Relaxed structures: amorphous Nb47Ge40Ti13 oxide

A learned potential made each cell by melting and quenching, and DFT then relaxed it at 0 K.

A cell of the glass, with its volume free (Ge12Nb14O67Ti4), relaxed in r2SCAN+rVV10:
97
Lattice="11.5133 0 0 0 11.5133 0 0 0 11.5133" pbc="T T T"
Ge 0.365 5.204 0.16
O 8.527 5.699 0.258
Ge 3.886 7.606 0.274
O 1.059 1.525 0.384
Ti 3.684 4.213 0.403
O 0.231 10.315 0.361
O 10.861 3.788 0.511
O 3.063 11.216 0.667
O 7.869 11.298 0.857
Nb 7.39 4.23 1.025
Ge 1.369 11.459 1.029
Ge 4.182 1 1.114
O 5.61 4.346 1.148
O 3.541 6.043 1.071
Ge 8.947 1.113 1.165
O 3.501 2.589 1.262
O 0.227 6.55 1.288
O 7.959 2.507 1.501
O 4.249 8.249 1.877
O 10.099 0.571 2.325
O 4.798 0.546 2.72
O 1.238 11.446 2.779
O 7.798 4.856 2.886
Ge 0.405 6.677 3.01
Nb 3.826 6.771 3.094
O 0.44 2.569 3.303
Ge 11.423 0.931 3.384
O 3.007 4.938 3.37
O 5.447 5.969 3.372
O 1.895 7.551 3.374
O 0.397 5.069 3.684
O 10.649 7.421 3.953
Nb 1.73 3.761 4.076
Ge 6.758 5.168 4.233
O 2.91 2.054 4.273
Nb 4.042 0.662 4.422
O 9.194 9.916 4.389
O 8.633 1.818 4.501
O 3.954 7.787 4.704
O 3.266 10.511 4.809
O 0.671 9.54 4.889
O 10.994 0.52 5.029
O 6.176 3.731 5.136
Nb 2.385 8.841 5.198
O 5.356 1.16 5.633
O 6.873 6.239 5.613
Nb 10.412 9.986 5.582
Ge 10.868 6.951 5.656
O 1.664 3.878 5.9
O 9.793 5.594 5.886
Nb 9.41 1.504 6.016
O 1.11 6.787 5.993
Nb 6.566 2.456 6.495
O 3.81 5.684 6.506
O 10.313 8.321 6.597
O 10.795 2.736 6.726
O 8.359 3.218 6.793
O 7.662 0.866 6.883
Ti 5.537 6.253 6.895
O 2.53 8.907 6.999
O 9.747 11.212 6.97
O 1.828 1.252 7.276
Ti 9.931 4.475 7.271
Nb 2.099 5.547 7.33
Nb 1.053 2.722 7.736
O 0.129 4.942 7.702
O 5.466 7.833 7.687
O 5.768 2.689 8.138
O 2.442 3.957 8.29
O 6.074 5.258 8.296
O 7.217 9.772 8.255
Ti 8.227 11.168 8.324
O 9.054 5.215 8.72
O 2.436 6.815 8.655
Nb 2.6 8.709 9.016
O 4.173 9.523 9.139
O 0.9 9.641 9.107
O 0.165 2.47 9.423
Ge 5.901 3.939 9.428
Nb 6.148 8.489 9.382
O 9.699 10.729 9.498
O 7.414 0.64 9.614
O 7.69 7.455 9.625
Nb 9.208 6.357 10.193
O 4.38 4.016 10.284
O 11.088 5.862 10.277
Nb 10.952 9.699 10.276
O 10.071 8.141 10.532
O 7.184 3.774 10.571
O 5.142 7.344 10.613
O 6.236 9.802 10.793
O 2.509 8.259 10.935
Ge 6.721 11.44 11.049
Ge 11.261 2.345 11.103
O 9.803 1.399 11.176
O 5.441 1.053 11.446
O 1.906 4.457 11.415

A cell of the glass, with its volume free (Ge12Nb14O67Ti4), relaxed in r2SCAN+rVV10:
97
Lattice="11.2765 0 0 0 11.2765 0 0 0 11.2765" pbc="T T T"
Nb 8.703 0.485 0.042
Nb 6.989 5.847 0.216
O 9.117 9.897 0.26
Ge 1.346 4.243 0.374
O 10.849 4.383 0.382
O 5.962 7.435 0.404
O 11.1 0.239 0.541
O 8.739 6.183 0.685
O 3.239 4.264 0.887
Ge 4.403 8.056 0.895
Nb 10.859 9.437 0.894
O 1.585 2.499 1.005
O 10.559 7.651 1.106
O 1.257 5.742 1.442
O 4.555 9.686 1.563
O 8.754 1.433 1.665
Nb 10.423 5.755 1.663
O 3.602 7.015 2.024
O 1.505 8.819 2.096
O 6.728 5.634 2.209
O 6.265 0.419 2.447
O 4.024 1.65 2.516
Nb 3.3 3.335 2.563
O 9.424 4.621 2.812
Nb 1.814 7.103 2.831
O 10.743 10.075 2.761
Nb 4.49 11.052 2.802
Ge 7.539 1.483 2.928
O 7.129 3.129 3.268
O 0.017 6.512 3.307
O 4.427 4.5 3.412
O 2.534 10.934 3.378
O 1.775 3.428 3.538
Nb 7.711 4.982 3.557
Nb 0.997 9.994 3.859
O 8.237 0.826 4.403
O 2.597 6.254 4.423
O 5.088 7.494 4.411
O 5.033 10.301 4.358
O 8.44 6.548 4.45
O 10.712 2.256 4.577
O 1.373 8.311 4.598
Ti 4.438 5.805 4.776
O 6.33 5.036 5.046
Ti 0.958 3.021 5.246
O 7.384 8.945 5.223
Ge 5.653 8.915 5.266
Ge 9.205 1.913 5.354
O 0.208 10.729 5.433
O 0.557 4.748 5.519
O 2.513 1.961 5.692
Ti 0.924 6.479 5.723
O 5.533 2.37 5.85
O 8.342 3.416 5.751
O 3.703 4.401 5.959
Nb 8.696 7.703 5.966
Ge 6.619 3.673 6.109
O 10.557 7.122 6.133
Ti 3.858 2.467 6.707
O 4.888 9.477 6.716
O 4.802 6.433 6.764
Ge 10.433 10.703 6.844
O 9.476 1.014 6.857
O 9.391 9.356 6.87
O 0.417 2.646 7.087
O 1.988 6.318 7.229
O 7.597 6.882 7.151
Ge 3.442 5.361 7.492
O 6.527 4.47 7.694
O 4.419 1.169 7.939
Ge 6.094 6.369 8.123
O 3.45 3.615 8.232
O 11.252 11.266 8.277
Ge 4.638 9.199 8.407
Nb 10.805 1.919 8.485
O 9.523 3.528 8.533
O 2.872 9.456 8.55
O 6.854 2.189 8.8
O 5.739 7.94 8.874
O 4.399 5.689 9.052
Nb 7.84 3.783 9.225
Nb 5.458 1.058 9.486
O 7.254 5.815 9.502
O 5.24 10.462 9.487
O 0.855 2.043 9.794
O 9.377 1.354 9.865
O 2.032 4.623 10.091
Nb 3.92 4.132 10.222
Ge 2.339 9.618 10.222
O 4.352 2.254 10.442
O 0.699 9.204 10.622
O 3.388 8.324 10.796
O 6.932 0.581 10.888
O 2.546 11.254 10.94
O 7.881 3.883 11.021
O 5.455 4.665 11.135
Ge 1.203 1.108 11.254

A cell of the glass, with its volume free (Ge12Nb14O67Ti4), relaxed in r2SCAN+rVV10:
97
Lattice="11.2342 0 0 0 11.2342 0 0 0 11.2342" pbc="T T T"
O 7.299 2.862 0.007
Ge 8.262 4.357 0.085
O 1.606 8.517 0.174
O 1.145 3.688 0.394
O 6.782 10.968 0.451
O 4.894 1.689 0.611
O 7.338 5.837 0.628
O 5.01 6.545 0.614
Ge 8.253 10.119 0.819
Nb 2.685 9.619 1.596
O 8.883 4.109 1.749
O 9.415 11.063 1.741
O 8.028 8.675 1.821
O 11.046 2.025 1.909
Ge 4.631 2.484 2.112
O 5.588 3.992 2.064
Nb 5.935 5.791 2.102
O 2.986 3.019 2.289
Nb 1.151 3.348 2.282
O 1.018 10.206 2.363
O 3.858 10.743 2.526
O 3.058 8.128 2.627
O 0.672 5.085 2.709
Ge 9.805 1.143 2.759
O 10.114 6.969 2.87
O 7.569 5.966 3.196
O 8.567 2.106 3.453
Nb 8.408 4.055 3.541
O 4.921 6.531 3.466
Nb 8.611 7.913 3.48
O 5.063 1.696 3.583
O 6.707 10.631 3.727
O 9.663 9.42 4.019
Nb 0.305 9.831 4.05
Nb 5.084 11.061 4.071
O 10.73 0.551 4.243
O 0.975 2.852 4.223
Nb 0.098 6.145 4.216
O 9.905 4.632 4.36
O 2.208 6.151 4.369
Nb 3.519 7.389 4.426
O 0.694 8.071 4.361
O 6.805 3.704 4.58
O 7.101 8.143 4.719
O 4.222 9.294 4.655
O 9.556 7.033 5.199
O 1.649 10.451 5.245
Ge 0.112 1.886 5.349
O 4.578 0.114 6.037
O 9.848 2.461 6.027
O 4.867 6.651 6.013
Ge 6.407 3.062 6.142
O 0.409 5.697 6.084
Ge 6.355 7.627 6.176
Ti 3.158 10.005 6.195
O 2.827 8.159 6.302
O 7.291 1.569 6.61
O 4.769 2.621 6.558
O 0.992 1.308 6.72
Ge 9.338 6.976 6.92
O 6.889 4.448 7.096
O 5.376 8.715 7.224
Ge 8.918 1.682 7.307
O 7.623 7.144 7.298
O 2.688 5.7 7.431
O 9.581 5.381 7.646
O 10.718 7.691 7.74
O 9.736 0.185 7.83
Nb 0.839 6.187 7.841
Nb 4.428 1.258 7.886
Nb 3.81 7.132 7.863
O 2.957 10.801 7.852
Ge 8.199 4.484 8.227
O 7.578 9.705 8.23
Ti 1.305 0.957 8.473
O 8.898 2.925 8.531
O 2.893 1.92 8.68
O 1.912 7.625 8.727
O 5.071 6.214 8.901
Ti 5.891 9.399 8.922
O 5.551 2.277 9.063
O 0.736 4.865 9.108
Ge 8.75 10.636 9.113
O 4.023 8.633 9.218
O 5.354 11.125 9.157
O 0.261 2.095 9.445
O 0.942 10.592 9.389
O 7.937 0.855 9.619
O 7.492 5.1 9.703
Nb 2.225 9.296 9.876
Ge 0.126 3.648 10.226
O 6.556 8.23 10.223
Ti 6.17 6.516 10.39
O 9.822 4.384 10.528
Nb 6.36 1.38 10.578
O 9.223 9.785 10.577
O 3.311 10.293 11.126

A cell of the glass, with its volume free (Ge12Nb14O67Ti4), relaxed in r2SCAN+rVV10:
97
Lattice="11.0529 0 0 0 11.0529 0 0 0 11.0529" pbc="T T T"
Nb 6.328 7.449 0.091
Ti 5.372 11.035 0.121
O 4.697 1.669 0.423
Ge 0.899 10.727 0.578
O 8.697 10.33 0.693
O 2.84 3.441 0.841
O 9.501 5.425 0.812
O 8.049 3.181 1.142
O 2.175 0.648 1.208
Ge 3.116 6.804 1.304
O 4.876 7.031 1.269
O 7.799 7.302 1.278
O 4.66 10.386 1.694
O 10.004 1.465 1.837
O 2.333 8.225 1.945
O 0.049 10.181 2.052
Ge 9.414 10.869 2.182
O 2.623 5.486 2.361
Ge 3.292 0.049 2.49
O 5.276 3.796 2.495
O 10.582 7.827 2.504
Nb 9.087 6.539 2.589
Nb 7.145 3.356 2.745
Nb 3.433 3.477 2.705
O 7.809 5.142 2.919
O 6.945 1.495 3.079
O 0.99 3.278 3.088
O 3.494 1.635 3.309
Ge 10.615 2.323 3.263
O 10.582 5.408 3.269
Nb 1.054 8.624 3.329
O 8.367 10.288 3.421
O 2.43 10.153 3.648
O 9.073 3.03 3.852
Nb 1.22 5.184 4.022
Ge 6.994 0.09 4.283
O 3.008 4.178 4.341
O 1.488 7.071 4.278
O 8.725 7.293 4.305
O 5.209 0.085 4.44
O 10.771 0.997 4.371
O 6.882 3.647 4.948
O 0.345 9.47 4.966
Ti 3.904 0.881 5.466
O 7.935 1.098 5.508
Ge 8.398 2.805 5.544
O 2.028 1.007 5.743
O 7.161 9.903 5.656
O 0.758 4.799 5.761
Nb 0.472 0.041 5.878
Ge 8.592 7.509 6.002
O 4.562 2.47 6.066
Ge 5.851 3.55 6.412
O 9.466 3.786 6.419
O 6.997 7.049 6.479
O 9.252 8.962 6.723
O 9.92 0.607 6.865
O 4.025 10.865 6.907
Nb 8.318 10.633 7.006
O 9.604 6.434 7.073
O 7.258 2.765 7.258
Ti 10.836 4.578 7.315
O 5.77 4.907 7.415
O 3.891 6.548 7.455
O 0.875 10.344 7.701
O 6.646 0.339 7.917
Nb 5.72 6.824 7.903
O 0.291 2.948 7.985
O 5.574 8.728 8.002
Ge 5.172 10.404 8.105
O 1.161 5.514 8.292
O 2.072 7.964 8.467
Ge 9.215 6.7 8.825
Nb 2.781 6.03 8.934
O 8.733 10.169 8.893
Nb 0.777 9.026 9
Nb 6.902 2.328 9.117
O 5.101 2.414 9.081
O 9.688 5.017 9.14
O 7.558 6.984 9.307
O 3.362 4.251 9.365
O 10.374 7.856 9.413
Ti 0.166 2.019 9.482
O 9.081 1.868 9.557
O 1.984 1.641 9.723
O 5.18 6.567 9.746
O 4.417 10.745 9.66
O 7.386 3.914 9.912
Ge 8.779 0.188 10.256
Nb 3.446 2.617 10.335
O 10.802 0.244 10.382
O 7.021 0.828 10.49
O 2.505 6.533 10.749
O 1.559 9.432 10.679
O 10.958 3.223 10.786
Nb 9.21 4.006 10.823
O 6.212 9.205 10.912

A cell of the glass, with its volume free (Ge12Nb14O67Ti4), relaxed in r2SCAN+rVV10:
97
Lattice="11.309 0 0 0 11.309 0 0 0 11.309" pbc="T T T"
O 5.485 1.625 0.08
Ge 10.782 7.132 0.132
O 7.625 9.182 0.088
Ge 6.381 10.431 0.213
O 11.193 1.976 0.344
O 9.594 4.102 0.275
Nb 3.866 0.696 0.465
O 2.913 5.365 0.699
O 9.239 6.934 1.03
O 6.894 4.414 1.274
O 3.285 8.192 1.278
O 0.559 7.72 1.416
O 0.768 11.205 1.415
Ti 2.07 9.537 1.483
Ge 3.524 6.556 1.793
O 3.284 10.768 1.78
Nb 10.265 11.228 1.835
O 8.614 0.974 1.859
O 6.15 10.87 1.909
O 3.816 1.944 2.018
O 5.205 6.433 2.228
O 9.75 9.47 2.258
Ge 9.156 7.818 2.551
Ge 6.147 5.031 2.704
Ge 7.307 0.417 2.904
O 2.42 6.332 3.179
O 1.449 9.17 3.292
Nb 0.928 7.438 3.4
O 7.626 8.016 3.358
O 5.043 3.942 3.474
O 10.318 6.978 3.608
O 10.639 0.316 3.704
Nb 4.433 2.179 3.712
O 6.421 1.561 3.903
O 7.392 5.389 3.892
O 8.063 10.737 4.129
O 4.04 0.2 4.158
O 2.872 2.607 4.729
Ge 7.204 6.941 4.711
Nb 9.763 10.704 5.079
O 5.523 7.046 5.211
O 0.948 7.209 5.342
O 10.006 8.889 5.389
O 3.122 9.042 5.483
Nb 4.058 10.668 5.746
O 5.066 2.117 5.953
O 10.268 5.216 5.965
O 7.957 2.888 6.144
O 8.251 7.164 6.087
O 5.856 10.774 6.122
Nb 6.922 1.317 6.244
Nb 10.357 7.168 6.287
O 8.781 0.394 6.378
Ge 3.32 2.232 6.393
O 11.254 11.062 6.351
Ge 2.148 8.074 6.615
O 2.996 0.548 6.798
Ge 4.892 6.47 6.764
O 10.424 2.374 6.903
O 3.164 6.666 6.855
Nb 9.361 3.974 7.051
O 5.045 4.755 7.072
O 0.511 8.126 7.44
O 2.702 3.345 7.547
O 7.864 5.038 7.625
Nb 10.534 0.695 7.786
O 5.972 7.223 7.94
O 6.737 1.262 8.006
O 9.802 6.848 7.994
O 2.651 9.131 8.089
Ge 4.056 4.126 8.405
Nb 7.781 6.802 8.354
O 8.224 8.708 8.726
O 9.117 11.282 8.771
O 10.033 4.012 8.856
O 0.383 10.709 8.979
O 4.916 2.795 9.107
O 11.307 1.743 9.294
Nb 1.252 8.93 9.31
O 3.597 5.44 9.414
Ti 6.359 1.898 9.795
O 1.777 7.25 9.976
Nb 8.825 9.89 10.024
O 7.533 3.188 10.055
O 1.541 3.876 10.078
O 7.78 6.127 10.087
O 10.543 8.414 10.232
O 7.308 0.088 10.358
Nb 11.035 3.463 10.423
Ge 2.114 5.541 10.445
Ti 0.627 0.462 10.684
O 2.427 1.09 10.704
O 0.184 5.596 10.947
O 1.687 9.844 10.914
O 4.741 10.445 10.926
Ti 7.963 4.58 11.142
O 10.137 10.865 11.179

A cell of the glass, with its volume free (Ge12Nb14O67Ti4), relaxed in r2SCAN+rVV10:
97
Lattice="11.3221 0 0 0 11.3221 0 0 0 11.3221" pbc="T T T"
O 5.886 8.891 0.015
Ge 5.856 7.153 0.053
O 5.187 1.567 0.283
Nb 10.774 10.267 0.517
O 1.535 4.192 0.697
O 7.36 6.539 0.692
O 10.817 2.68 0.941
O 2.25 1.427 1.142
O 4.615 6.566 1.128
Nb 9.136 6.972 1.111
O 9.939 8.691 1.095
Nb 3.111 5.424 1.189
O 6.472 3.751 1.263
O 10.42 5.632 1.275
O 1.837 6.845 1.351
O 1.043 9.687 1.416
Nb 3.992 1.009 1.623
Ge 0.008 4.199 1.616
O 9.994 0.046 1.947
O 4.418 10.624 2.172
Ge 1.509 8.264 2.339
O 3.35 4.653 2.792
O 7.513 1.732 2.869
O 4.496 2.197 2.9
Ge 7.131 3.481 2.866
O 8.681 7.369 2.921
O 8.637 4.399 2.965
O 7.785 9.926 3.082
Nb 8.571 0.187 3.16
O 2.907 8.674 3.252
O 0.088 4.073 3.353
O 0.2 7.792 3.407
O 5.69 8.425 3.671
Nb 4.332 9.722 3.987
O 6.052 4.032 4.106
Ge 9.895 4.369 4.211
O 3.092 0.119 4.335
Nb 7.479 8.136 4.27
Nb 3.949 3.479 4.353
O 0.199 1.305 4.741
O 5.759 10.972 4.736
O 2.374 2.749 4.862
O 7.171 6.406 4.901
O 9.018 0.307 4.99
Ti 11.004 7.406 5.09
O 9.327 3.053 5.217
O 10.288 5.738 5.192
O 4.098 5.016 5.37
O 9.473 8.417 5.377
Nb 1.894 0.858 5.5
Ge 10.075 1.547 5.672
O 4.879 2.246 5.678
O 3.709 9.177 5.707
Ti 5.869 5.414 5.762
O 1.238 7.625 6
O 7.233 8.957 5.962
O 1.187 10.453 5.995
Nb 5.81 0.78 6.221
Ge 2.129 9.05 6.466
O 5.298 6.671 6.932
O 6.518 4.249 6.984
Ge 8.679 8.613 7.065
O 2.448 1.34 7.265
O 7.277 1.447 7.296
O 10.513 1.428 7.352
O 4.726 0.122 7.494
O 10.288 8.012 7.739
O 8.677 10.237 7.814
O 8.982 3.771 7.945
Ti 7.249 3.185 8.175
O 7.781 7.51 8.156
O 2.358 9.256 8.173
Ge 6.051 7.383 8.304
O 5.255 8.93 8.538
Ge 10.016 2.559 8.629
Nb 3.636 1.332 8.805
O 5.15 2.457 9.037
Nb 8.16 11.204 9.312
O 1.055 6.927 9.364
Ge 10.724 7.645 9.387
O 8.741 1.694 9.542
O 0.032 3.009 9.58
Ge 1.907 8.47 9.661
O 5.662 6.463 9.769
O 6.449 10.999 9.819
O 2.508 2.339 9.908
O 7.019 3.901 9.889
O 3.691 11.239 10.005
Ti 4.859 9.731 10.064
O 0.245 9.144 10.154
O 9.541 7.041 10.462
O 3.316 8.62 10.628
O 9.178 10.436 10.644
O 0.289 0.455 10.841
Nb 5.609 3.334 10.944
Nb 0.963 2.145 11.079
O 4.074 4.354 11.139
